Relaxed crystal structures

La12Rh6Bi (Im-3), relaxed in r2SCAN:
{"group": "Im-3", "cell": {"a": 10.424}, "sites": [["La", "24g", 0, 0.1843, 0.3135], ["Rh", "12e", 0.1395, 0, 0.5], ["Bi", "2a", 0, 0, 0]]}

La8BiSe7 (Fm-3m), relaxed in r2SCAN:
{"group": "Fm-3m", "cell": {"a": 12.364}, "sites": [["Bi", "4a", 0, 0, 0], ["Se", "4b", 0.5, 0.5, 0.5], ["Se", "24d", 0, 0.25, 0.25], ["La", "24e", 0.2589, 0, 0], ["La", "8c", 0.25, 0.25, 0.25]]}

Ca2Y6BiSe7 (Fm-3m), relaxed in r2SCAN:
{"group": "Fm-3m", "cell": {"a": 11.747}, "sites": [["Bi", "4a", 0, 0, 0], ["Se", "4b", 0.5, 0.5, 0.5], ["Se", "24d", 0, 0.25, 0.25], ["Y", "24e", 0.2615, 0, 0], ["Ca", "8c", 0.25, 0.25, 0.25]]}

Ba3Bi4O12 (Im-3m), relaxed in PBEsol:
{"group": "Im-3m", "cell": {"a": 8.541}, "sites": [["Ba", "6b", 0, 0.5, 0.5], ["Bi", "8c", 0.25, 0.25, 0.25], ["O", "24h", 0, 0.2626, 0.2626]]}

Ba7Bi8O24 (P-4m2), relaxed in r2SCAN:
{"group": "P-4m2", "cell": {"a": 8.62, "c": 8.678}, "sites": [["Ba", "1a", 0, 0, 0], ["Ba", "1b", 0.5, 0.5, 0], ["Ba", "1c", 0.5, 0.5, 0.5], ["Ba", "2g", 0, 0.5, 0.0071], ["Ba", "2g", 0, 0.5, 0.5009], ["Bi", "8l", 0.2475, 0.2484, 0.748], ["O", "4h", 0.2545, 0.2545, 0], ["O", "4i", 0.2612, 0.2612, 0.5], ["O", "4j", 0.233, 0, 0.7724], ["O", "4j", 0.2916, 0, 0.2417], ["O", "4k", 0.2203, 0.5, 0.2531], ["O", "4k", 0.2819, 0.5, 0.7507]]}

Bi2InO6 (P42/mnm), relaxed in r2SCAN:
{"group": "P4_2/mnm", "cell": {"a": 4.975, "c": 10.185}, "sites": [["In", "2a", 0, 0, 0], ["Bi", "4e", 0, 0, 0.3331], ["O", "4f", 0.3075, 0.3075, 0], ["O", "8j", 0.3063, 0.3063, 0.3321]]}

Ba3AgBi4O12 (Im-3), relaxed in r2SCAN:
{"group": "Im-3", "cell": {"a": 8.624}, "sites": [["Ag", "2a", 0, 0, 0], ["Ba", "6b", 0, 0.5, 0.5], ["Bi", "8c", 0.25, 0.25, 0.25], ["O", "24g", 0, 0.2433, 0.2666]]}

Ba3AgBi4O12 (I4/mmm), relaxed in r2SCAN:
{"group": "I4/mmm", "cell": {"a": 8.579, "c": 8.603}, "sites": [["Ag", "2a", 0, 0, 0], ["Ba", "2b", 0, 0, 0.5], ["Ba", "4c", 0, 0.5, 0], ["Bi", "8f", 0.25, 0.25, 0.25], ["O", "8h", 0.2086, 0.2086, 0], ["O", "16n", 0, 0.2569, 0.2934]]}

Ba7Bi8O24 (I-4), relaxed in r2SCAN:
{"group": "I-4", "cell": {"a": 8.621, "c": 17.358}, "sites": [["Ba", "2b", 0, 0, 0.5], ["Ba", "4e", 0, 0, 0.2525], ["Ba", "2c", 0, 0.5, 0.25], ["Ba", "2d", 0, 0.5, 0.75], ["Ba", "4f", 0, 0.5, 0.0017], ["Bi", "8g", 0.2507, 0.2491, 0.1248], ["Bi", "8g", 0.2446, 0.2464, 0.8768], ["O", "8g", 0.0068, 0.235, 0.1359], ["O", "8g", 0.4976, 0.2829, 0.1262], ["O", "8g", 0.2941, 0.0064, 0.1255], ["O", "8g", 0.2229, 0.4972, 0.1269], ["O", "8g", 0.2632, 0.2652, 0.0029], ["O", "8g", 0.2591, 0.2463, 0.2485]]}

Ba5Bi6O18 (C2/m), relaxed in r2SCAN:
{"group": "C2/m", "cell": {"a": 12.18, "b": 8.616, "c": 9.643, "beta": 108.4}, "sites": [["Ba", "2b", 0, 0.5, 0], ["Ba", "4i", 0.167, 0, 0.669], ["Ba", "4i", 0.3331, 0, 0.3334], ["Bi", "4e", 0.25, 0.25, 0], ["Bi", "8j", 0.0826, 0.2482, 0.3304], ["O", "4i", 0.2599, 0, -0.0011], ["O", "4i", 0.0866, 0, 0.3536], ["O", "4i", 0.5863, 0, 0.3393], ["O", "8j", 0.0859, 0.2659, 0.8234], ["O", "8j", 0.1747, 0.2633, 0.177], ["O", "4f", 0.25, 0.25, 0.5], ["O", "4h", 0, 0.2546, 0.5]]}

Ba5Bi6O18 (C2/c), relaxed in r2SCAN:
{"group": "I2/a", "cell": {"a": 12.166, "b": 8.628, "c": 19.262, "beta": 108.4}, "sites": [["Ba", "4e", 0.25, 0.7504, 0], ["Ba", "8f", 0.9165, 0.7471, 0.3344], ["Ba", "8f", 0.0829, 0.7471, 0.1666], ["Bi", "4a", 0, 0, 0], ["Bi", "4b", 0, 0.5, 0], ["Bi", "8f", 0.8327, 0.9978, 0.1652], ["Bi", "8f", 0.8326, 0.5014, 0.1652], ["O", "8f", 0.0094, 0.7501, 1], ["O", "8f", 0.8377, 0.7497, 0.1763], ["O", "8f", 0.3356, 0.7503, 0.1705], ["O", "8f", 0.841, 0.0124, 0.9063], ["O", "8f", 0.8306, 0.019, 0.4171], ["O", "8f", 0.9136, 0.0181, 0.0829], ["O", "8f", 0.935, 0.0115, 0.5939], ["O", "8f", 0.0063, 0, 0.2442], ["O", "8f", 0.7619, 0.0016, 0.2557]]}

Ba5Bi6O18 (P321), relaxed in r2SCAN:
{"group": "P321", "cell": {"a": 6.094, "c": 14.862}, "sites": [["Ba", "1b", 0, 0, 0.5], ["Ba", "2d", "2/3", "1/3", 0.1574], ["Ba", "2d", "1/3", "2/3", 0.3302], ["Bi", "2d", "1/3", "2/3", 0.0797], ["Bi", "2c", 0, 0, 0.244], ["Bi", "2d", "2/3", "1/3", 0.4149], ["O", "3e", 0.5268, 0, 0], ["O", "3f", 0.4654, 0, 0.5], ["O", "6g", 0.1373, 0.3522, 0.176], ["O", "6g", 0.8686, 0.6715, 0.3346]]}
